Relaxed structures from a DFT study of a proton bound to O at the 180° domain wall on (11-20) in R3c LiTaO3

They can include metastable forms and reference structures, such as a clean host or a free molecule. Learned potentials proposed many of the starting structures, and made any amorphous part.

The defect with the wall at one place (HLi44O132Ta44, charge +1), relaxed in r2SCAN+rVV10:
221
Lattice="9.1771 2.954 0 -9.1771 5.908 0 4.5895 1.4774 28.1555" pbc="T T T"
O -1.549 2.264 0.308
O 3.029 4.876 0.337
O -6.138 5.219 0.307
O -1.559 7.83 0.337
O 3.129 2.044 0.647
O -1.46 4.998 0.645
Ta 1.845 0.611 1.276
Ta -2.74 3.561 1.273
Li 0.235 3.585 1.298
Ta 4.134 3.581 1.268
Li 7.085 3.581 1.302
Li -4.357 6.541 1.296
Ta -0.455 6.535 1.267
Li 2.496 6.537 1.302
O 5.424 4.996 1.93
O 0.836 7.949 1.929
O 5.417 2.29 2.211
O 0.829 5.245 2.212
O 0.839 1.933 2.268
O -3.749 4.888 2.267
O -1.451 3.395 2.838
O -6.039 6.347 2.838
O 3.146 3.765 2.933
O -1.443 6.717 2.933
O 7.728 3.51 3.189
O 3.14 6.465 3.191
Ta -0.475 2.065 3.825
Li 2.518 2.092 3.829
Ta 6.403 2.061 3.834
Ta -5.054 5.017 3.817
Li -2.064 5.042 3.834
Ta 1.815 5.015 3.834
Li 4.792 5.011 3.835
Li 0.198 7.964 3.831
O 0.854 3.498 4.489
O -3.735 6.453 4.491
O 0.854 0.786 4.747
O 5.453 3.397 4.844
O -3.734 3.744 4.752
O 0.865 6.351 4.844
O 3.152 4.878 5.407
O -1.436 7.834 5.405
O -1.43 2.276 5.483
O -6.016 5.226 5.485
O 3.154 2.021 5.745
O -1.437 4.977 5.75
Ta -2.768 3.533 6.386
Ta 4.108 3.548 6.385
Li 7.079 3.546 6.376
Li 0.215 3.561 6.368
Ta -7.34 6.47 6.364
Li -4.356 6.502 6.386
Ta -0.481 6.506 6.385
Li 2.495 6.493 6.384
O 5.453 4.976 7.05
O 0.865 7.933 7.05
O 5.449 2.267 7.304
O 0.859 5.221 7.306
O 0.873 1.922 7.374
O -3.724 4.866 7.4
O -1.428 3.385 7.969
O 3.16 3.748 8.042
O -6.027 6.343 7.974
O -1.43 6.702 8.038
O 7.76 3.497 8.293
O 3.155 6.458 8.303
Ta -0.414 2.05 8.879
Ta 6.408 2.074 8.939
Ta -5.052 5.019 8.932
Li -2.079 5.036 8.939
Ta 1.815 5.022 8.94
Li 4.787 5.013 8.943
Li 2.555 2.068 8.966
Li 0.211 7.963 8.962
O 0.866 3.494 9.608
O -3.724 6.457 9.596
O 5.452 3.396 9.944
O 10.072 3.742 9.867
O 0.861 6.342 9.95
O 5.466 6.692 9.87
O 3.154 4.881 10.509
O -1.429 7.817 10.502
O 7.763 5.16 10.593
O 3.21 8.143 10.654
O 3.174 2.014 10.882
O -1.442 4.961 10.86
Ta 6.533 6.372 11.431
Li 7.089 3.463 11.513
Ta 11.005 3.542 11.532
Li 0.359 3.576 11.507
Ta 4.109 3.568 11.517
Ta -0.486 6.489 11.512
Li 2.406 6.458 11.51
Li -4.316 6.689 11.459
H 4.468 7.729 11.724
O 5.439 4.99 12.164
O 0.841 7.94 12.153
O -3.933 4.858 12.342
O 5.455 2.319 12.42
O 0.854 5.248 12.421
O 0.831 1.918 12.509
O -1.511 3.439 13.101
O 3.114 3.782 13.138
O -6.076 6.365 13.125
O -1.478 6.716 13.132
O 7.718 3.524 13.422
O 3.11 6.499 13.434
Li 4.821 5.086 14.044
Li 2.518 2.124 14.057
Ta 6.438 2.126 14.086
Li -2.005 5.083 14.113
Ta 1.847 5.084 14.093
Ta 8.725 5.061 14.087
Li 0.217 8.029 14.051
Ta 4.078 8.025 14.192
O 0.815 3.539 14.698
O -3.747 6.452 14.661
O 5.308 3.392 15.017
O 0.718 6.363 15.023
O 5.338 6.727 15.012
O 9.896 3.765 15.057
O 3.034 4.856 15.669
O 7.623 5.211 15.684
O -1.558 7.808 15.665
O 3.009 8.141 15.743
O 2.948 2.119 15.999
O -1.638 5.083 16.019
Ta 4.231 3.542 16.648
Li 8.123 3.543 16.664
Li 1.254 3.568 16.662
Ta 11.079 3.592 16.688
Li -3.293 6.499 16.67
Ta -0.347 6.51 16.658
Li 3.556 6.467 16.713
Ta 6.53 6.506 16.651
O 5.238 5.085 17.273
O 0.642 8.048 17.303
O 5.244 2.233 17.62
O 9.828 4.855 17.577
O 0.656 5.191 17.626
O 5.235 7.786 17.562
O 2.94 3.73 18.192
O -1.652 6.685 18.192
O 7.522 6.319 18.29
O 2.934 9.28 18.3
O 7.527 3.618 18.549
O 2.936 6.57 18.561
Li 3.578 2.092 19.212
Li -1.02 5.047 19.205
Ta 1.97 5.059 19.216
Li 5.854 5.053 19.204
Ta 8.839 5.056 19.241
Ta -2.617 8.018 19.212
Li 1.288 7.998 19.219
Ta 4.268 8.011 19.214
O 0.644 3.615 19.858
O -3.94 6.57 19.851
O 5.224 3.366 20.104
O 0.636 6.317 20.105
O 9.815 3.721 20.203
O 5.228 6.676 20.201
O 2.943 4.843 20.839
O 7.52 5.191 20.773
O -1.646 7.798 20.836
O 2.936 8.147 20.768
O 2.937 2.134 21.105
O -1.653 5.088 21.104
Li 1.306 3.562 21.77
Ta 4.276 3.565 21.772
Li 8.184 3.562 21.769
Li -3.286 6.519 21.765
Ta -0.313 6.518 21.771
Li 3.59 6.519 21.759
Ta 6.561 6.535 21.769
Ta 1.983 9.481 21.765
O 5.235 5.086 22.411
O 0.647 8.039 22.408
O 5.237 2.232 22.742
O 9.822 4.837 22.675
O 0.648 5.187 22.743
O 5.234 7.794 22.675
O 2.936 3.716 23.307
O -1.653 6.67 23.306
O 7.53 6.322 23.408
O 2.942 9.276 23.41
O 7.535 3.612 23.661
O 2.948 6.566 23.661
Li 3.589 2.098 24.319
Li 5.872 5.03 24.32
Li -0.997 5.052 24.319
Ta 1.982 5.056 24.315
Ta 8.861 5.053 24.32
Ta -2.606 8.009 24.314
Li 1.278 7.985 24.319
Ta 4.27 8.007 24.325
O 0.659 3.606 24.963
O -3.93 6.559 24.963
O 5.242 3.352 25.218
O 0.653 6.306 25.219
O 9.834 3.72 25.319
O 5.245 6.674 25.319
O 2.968 4.823 25.94
O 7.545 5.179 25.887
O -1.62 7.777 25.939
O 2.957 8.134 25.888
O 12.139 5.073 26.224
O 7.551 8.027 26.223
Li 1.296 3.53 26.845
Li -3.292 6.485 26.848
Ta 4.252 3.537 26.879
Li 8.156 3.532 26.85
Ta -0.338 6.491 26.881
Li 3.569 6.485 26.851
Ta 6.541 6.503 26.871
Ta 1.95 9.458 26.872
O 5.256 5.069 27.507
O 0.668 8.024 27.508
O 5.355 2.24 27.815
O 9.936 4.851 27.847
O 0.766 5.193 27.816
O 5.346 7.804 27.846

The defect with the wall at one place (HLi44O132Ta44, charge +1), relaxed in r2SCAN+rVV10:
221
Lattice="9.1771 2.954 0 -9.1771 5.908 0 4.5895 1.4774 28.1555" pbc="T T T"
O -1.551 2.266 0.31
O 3.029 4.876 0.336
O -6.139 5.221 0.309
O -1.56 7.83 0.337
O 3.125 2.045 0.647
O -1.463 4.999 0.646
Ta 1.839 0.612 1.278
Ta -2.744 3.561 1.274
Li 0.231 3.583 1.301
Ta 4.13 3.58 1.27
Li 7.083 3.582 1.306
Li -4.364 6.54 1.296
Ta -0.457 6.533 1.269
Li 2.494 6.538 1.303
O 5.421 4.995 1.931
O 0.833 7.948 1.931
O 5.413 2.289 2.213
O 0.825 5.243 2.213
O 0.835 1.932 2.269
O -3.753 4.888 2.268
O -1.455 3.395 2.839
O -6.043 6.348 2.839
O 3.142 3.764 2.934
O -1.447 6.716 2.934
O 7.721 3.508 3.192
O 3.134 6.464 3.191
Ta -0.484 2.063 3.831
Li 2.509 2.091 3.829
Ta -5.06 5.016 3.816
Li -2.069 5.039 3.836
Ta 1.81 5.014 3.836
Li 4.79 5.009 3.835
Ta -2.778 7.964 3.835
Li 0.196 7.963 3.832
O 0.849 3.497 4.489
O -3.741 6.451 4.495
O 0.848 0.785 4.746
O -3.741 3.742 4.75
O 5.447 3.393 4.848
O 0.857 6.347 4.848
O 3.145 4.875 5.411
O -1.444 7.831 5.41
O -1.436 2.275 5.485
O -6.026 5.221 5.481
O 3.146 2.021 5.743
O -1.443 4.976 5.751
Ta -2.783 3.538 6.389
Ta 4.104 3.545 6.383
Li 7.07 3.546 6.382
Li 0.202 3.559 6.367
Ta -7.345 6.467 6.365
Li -4.368 6.495 6.397
Ta -0.488 6.503 6.388
Li 2.493 6.491 6.39
O 5.446 4.972 7.051
O 0.859 7.929 7.05
O 5.437 2.264 7.318
O 0.85 5.216 7.315
O 0.865 1.918 7.376
O -3.729 4.864 7.399
O -1.437 3.387 7.966
O 3.156 3.741 8.048
O -6.027 6.342 7.958
O -1.437 6.701 8.044
O 7.742 3.494 8.297
O 3.15 6.445 8.307
Ta -0.432 2.05 8.874
Ta -5.076 5.017 8.947
Li -2.088 5.032 8.934
Ta 1.814 5.005 8.942
Li 4.778 5.003 8.943
Li 2.542 2.059 8.957
Ta 6.396 2.061 8.95
Li 0.206 7.956 8.951
O 0.857 3.487 9.611
O -3.739 6.45 9.605
O 10.04 3.731 9.864
O 5.449 6.686 9.872
O 5.46 3.393 9.969
O 0.866 6.34 9.955
O 3.154 4.864 10.52
O -1.425 7.808 10.508
O 7.75 5.165 10.586
O 3.151 8.177 10.603
O -1.419 4.953 10.848
O 3.151 2.019 10.873
Ta 6.504 6.368 11.419
Li -4.54 6.558 11.436
Ta 4.101 3.544 11.519
Li 7.103 3.455 11.509
Li 0.292 3.553 11.526
Ta -0.465 6.481 11.493
Li 2.526 6.485 11.509
Ta 1.792 9.436 11.52
O 5.423 5.017 12.185
O 0.824 7.933 12.188
O 5.446 2.285 12.431
O -3.635 5.002 12.445
O 0.871 5.243 12.435
O 0.861 1.92 12.505
H -2.937 5.691 12.567
O -1.428 3.384 13.054
O -6.022 6.337 13.063
O -1.547 6.618 13.106
O 3.143 3.75 13.165
O 7.746 3.482 13.412
O 3.187 6.471 13.407
Li 2.504 2.055 14.066
Ta 6.396 2.091 14.095
Ta 1.83 5.028 14.086
Ta 8.703 5.006 14.078
Li 4.816 5.076 14.085
Li 0.245 8.012 14.11
Ta 4.082 7.991 14.14
Li -1.943 4.92 14.174
O 0.831 3.532 14.713
O -3.776 6.49 14.722
O 10.031 3.778 14.988
O 5.468 6.759 14.961
O 5.427 3.414 15.075
O 0.848 6.363 15.073
O 3.138 4.907 15.645
O -1.449 7.835 15.617
O 7.699 5.251 15.689
O 3.1 8.194 15.715
O 3.123 2.052 15.981
O -1.44 4.995 16.011
Li 0.192 3.614 16.612
Li 7.106 3.586 16.617
Li 2.5 6.532 16.635
Li -4.378 6.562 16.634
Ta 4.127 3.575 16.65
Ta 10.997 3.626 16.683
Ta -0.439 6.532 16.652
Ta 6.424 6.544 16.662
O 5.413 5.014 17.267
O 0.823 7.981 17.275
O 5.334 2.288 17.599
O 9.896 4.907 17.581
O 0.757 5.243 17.6
O 5.314 7.841 17.573
O 7.628 6.343 18.228
O -1.537 6.693 18.246
O 3.051 9.302 18.219
O 3.049 3.732 18.253
O 7.546 3.611 18.559
O 2.956 6.564 18.564
Li 3.592 2.073 19.237
Li -1.013 5.031 19.23
Ta 1.95 5.034 19.212
Li 5.841 5.018 19.229
Ta 8.815 5.038 19.228
Ta -2.637 7.99 19.204
Li 1.261 7.971 19.235
Ta 4.242 7.984 19.209
O 0.663 3.61 19.848
O -3.922 6.561 19.84
O 5.253 3.355 20.128
O 0.664 6.309 20.127
O 9.839 3.717 20.183
O 5.251 6.669 20.184
O 2.949 8.165 20.75
O 2.954 4.845 20.848
O 7.535 5.206 20.759
O -1.636 7.796 20.844
O 2.948 2.138 21.106
O -1.641 5.09 21.106
Li 1.303 3.577 21.768
Ta 4.274 3.58 21.776
Li 8.168 3.56 21.766
Li -3.29 6.534 21.761
Ta -0.316 6.534 21.775
Li 3.576 6.521 21.761
Ta 6.561 6.548 21.772
Ta 1.978 9.498 21.764
O 5.247 5.092 22.413
O 0.658 8.046 22.409
O 9.825 4.843 22.668
O 5.236 7.798 22.668
O 5.235 2.238 22.753
O 0.646 5.193 22.753
O 2.939 3.717 23.314
O -1.649 6.67 23.315
O 7.537 6.323 23.403
O 2.948 9.276 23.401
O 7.54 3.614 23.66
O 2.951 6.569 23.66
Li 3.595 2.1 24.316
Li 5.877 5.032 24.322
Li -0.989 5.055 24.318
Ta 1.98 5.06 24.314
Ta 8.863 5.055 24.323
Ta -2.608 8.013 24.313
Li 1.285 7.987 24.32
Ta 4.27 8.011 24.326
O 0.66 3.606 24.964
O -3.929 6.56 24.965
O 5.246 3.356 25.223
O 0.657 6.31 25.224
O 9.838 3.722 25.316
O 5.248 6.677 25.316
O 2.967 4.826 25.943
O 7.547 5.184 25.883
O -1.622 7.78 25.943
O 2.959 8.138 25.884
O 12.14 5.075 26.224
O 7.551 8.029 26.223
Li 1.296 3.535 26.846
Li -3.291 6.489 26.848
Ta 4.249 3.541 26.879
Li 8.15 3.532 26.852
Ta -0.341 6.495 26.882
Li 3.563 6.486 26.852
Ta 6.539 6.506 26.872
Ta 1.95 9.461 26.875
O 5.256 5.072 27.508
O 0.668 8.027 27.508
O 5.351 2.242 27.817
O 9.935 4.852 27.847
O 0.763 5.195 27.818
O 5.345 7.805 27.846
